Relaxed structures: I4/mmm In(101) on Pm-3m ZrRh3(100)

5 cells of In(101) on 3 of ZrRh3(100), with [1-3-1] along [011]; the film is strained by +0.2% and −3.3% in the plane and +2.8% along its normal. The learned potential PET-MAD placed the film on the substrate, for up to three pairs of terminations. DFT then relaxed up to 6 Å on each side of the interface, with the rest of the substrate held and the rest of the film rigid, and the same atoms of each slab alone.

The interface (In25Rh27Zr9), relaxed in r2SCAN+rVV10:
61
Lattice="3.9219 3.9219 0 -7.8438 3.9219 0 0 0 36" pbc="T T F"
Rh -1.961 1.96 6.578
Rh 1.961 1.96 6.578
Rh -1.961 5.882 6.578
Zr -7.843 3.921 6.651
Zr -3.921 3.921 6.651
Zr 0.001 3.921 6.651
Rh -0.001 1.96 8.494
Rh -5.884 3.921 8.495
Rh -1.962 3.921 8.495
Rh 1.96 3.922 8.495
Rh -3.923 5.882 8.494
Rh -0.001 5.882 8.494
Zr -0.002 0.001 10.479
Rh -1.961 1.961 10.46
Rh 1.961 1.961 10.46
Zr -3.924 3.923 10.479
Zr -0.002 3.923 10.479
Rh -1.961 5.883 10.46
Rh 0.003 1.962 12.423
Rh -5.883 3.925 12.421
Rh -1.958 3.921 12.422
Rh 1.957 3.918 12.423
Rh -3.924 5.884 12.418
Rh 0.001 5.88 12.423
Zr -0.01 0.01 14.357
Rh -1.952 1.954 14.392
Zr -3.91 3.912 14.373
Zr -0.002 3.924 14.394
Rh -5.879 5.882 14.409
Rh -1.968 5.889 14.384
Rh -3.921 1.972 16.281
Rh 0.009 1.952 16.32
Rh -5.888 3.916 16.286
Rh -1.969 3.92 16.291
Rh 1.965 3.918 16.321
Rh -3.917 5.89 16.285
In -2.071 2.068 18.243
In -3.839 7.762 18.224
In -4.284 4.286 18.345
In -1.623 5.551 18.354
In 0.863 3.065 18.556
In -2.256 2.101 21.213
In -3.808 7.581 21.214
In -4.612 4.462 21.296
In -1.462 5.221 21.281
In 0.911 2.858 21.423
In -3.954 2.61 23.999
In -0.816 3.395 23.999
In 2.321 4.179 23.999
In -6.307 4.964 23.999
In -3.169 5.748 23.999
In -0.271 1.549 26.723
In -5.762 3.118 26.723
In -2.624 3.902 26.723
In 0.513 4.686 26.723
In -4.977 6.255 26.723
In -2.076 2.075 29.477
In 1.062 2.859 29.477
In -4.429 4.428 29.477
In -1.291 5.212 29.477
In -3.645 7.565 29.477

The strained slab of I4/mmm In(101) alone (In25), relaxed in r2SCAN+rVV10:
25
Lattice="3.9219 3.9219 0 -7.8438 3.9219 0 0 0 24" pbc="T T F"
In -0.535 1.682 6.504
In -6.026 3.25 6.504
In -2.888 4.035 6.504
In 0.249 4.819 6.504
In -5.241 6.388 6.504
In -2.337 2.25 9.229
In 0.801 3.035 9.23
In -4.69 4.604 9.23
In -1.552 5.388 9.229
In -3.905 7.741 9.23
In -4.14 2.757 11.982
In -1.002 3.541 11.982
In 2.135 4.325 11.982
In -6.493 5.11 11.982
In -3.355 5.894 11.982
In -0.457 1.695 14.705
In -5.948 3.264 14.705
In -2.811 4.048 14.705
In 0.327 4.832 14.705
In -5.164 6.401 14.705
In -2.262 2.221 17.459
In 0.875 3.005 17.459
In -4.615 4.574 17.459
In -1.478 5.358 17.459
In -3.831 7.712 17.459

The interface (In25Rh27Zr9), relaxed in r2SCAN+rVV10:
61
Lattice="3.9219 3.9219 0 -7.8438 3.9219 0 0 0 36" pbc="T T F"
Rh -3.92 1.96 6.568
Rh 0.002 1.96 6.568
Rh -5.881 3.916 6.568
Rh -1.959 3.916 6.568
Rh 1.963 3.916 6.568
Rh -3.92 5.882 6.568
Zr 0.001 0.001 8.415
Rh -1.961 1.96 8.389
Zr -3.921 3.923 8.415
Zr 0.001 3.923 8.415
Rh -5.883 5.881 8.389
Rh -1.961 5.881 8.389
Rh 0.001 1.96 10.36
Rh -5.883 3.919 10.36
Rh -1.961 3.919 10.36
Rh 1.961 3.919 10.36
Rh -3.921 5.881 10.36
Rh 0.001 5.881 10.36
Zr 0.002 0.001 12.308
Rh -1.957 1.961 12.306
Zr -3.921 3.918 12.311
Zr 0.003 3.922 12.308
Rh -5.878 5.881 12.307
Rh -1.962 5.88 12.304
Rh -0.001 1.947 14.285
Rh -3.922 1.967 14.289
Rh -5.877 3.915 14.295
Rh -1.948 3.927 14.306
Rh 1.953 3.917 14.295
Rh -3.913 5.89 14.297
Zr -0.01 3.908 16.092
Zr -3.884 3.963 16.082
Zr -3.927 7.821 16.098
Rh -1.975 1.939 16.311
Rh 1.937 1.941 16.303
Rh -1.908 5.922 16.373
In -3.717 1.926 18.506
In -5.904 4.107 18.503
In -0.538 2.223 18.599
In 2.24 3.357 18.6
In -2.822 5.002 18.76
In 0.105 0.654 21.176
In -2.234 3.073 21.247
In 0.811 3.88 21.227
In -4.653 5.447 21.252
In -1.407 6.248 21.263
In 0.001 0.525 24.301
In -2.352 2.878 24.301
In 0.786 3.663 24.301
In -4.705 5.231 24.301
In -1.568 6.016 24.301
In -1.807 1.032 27.025
In 1.33 1.817 27.025
In -4.16 3.385 27.025
In -1.023 4.17 27.025
In -3.376 6.523 27.025
In -0.474 2.343 29.779
In 2.663 3.127 29.779
In -5.965 3.911 29.779
In -2.827 4.696 29.779
In 0.31 5.48 29.779
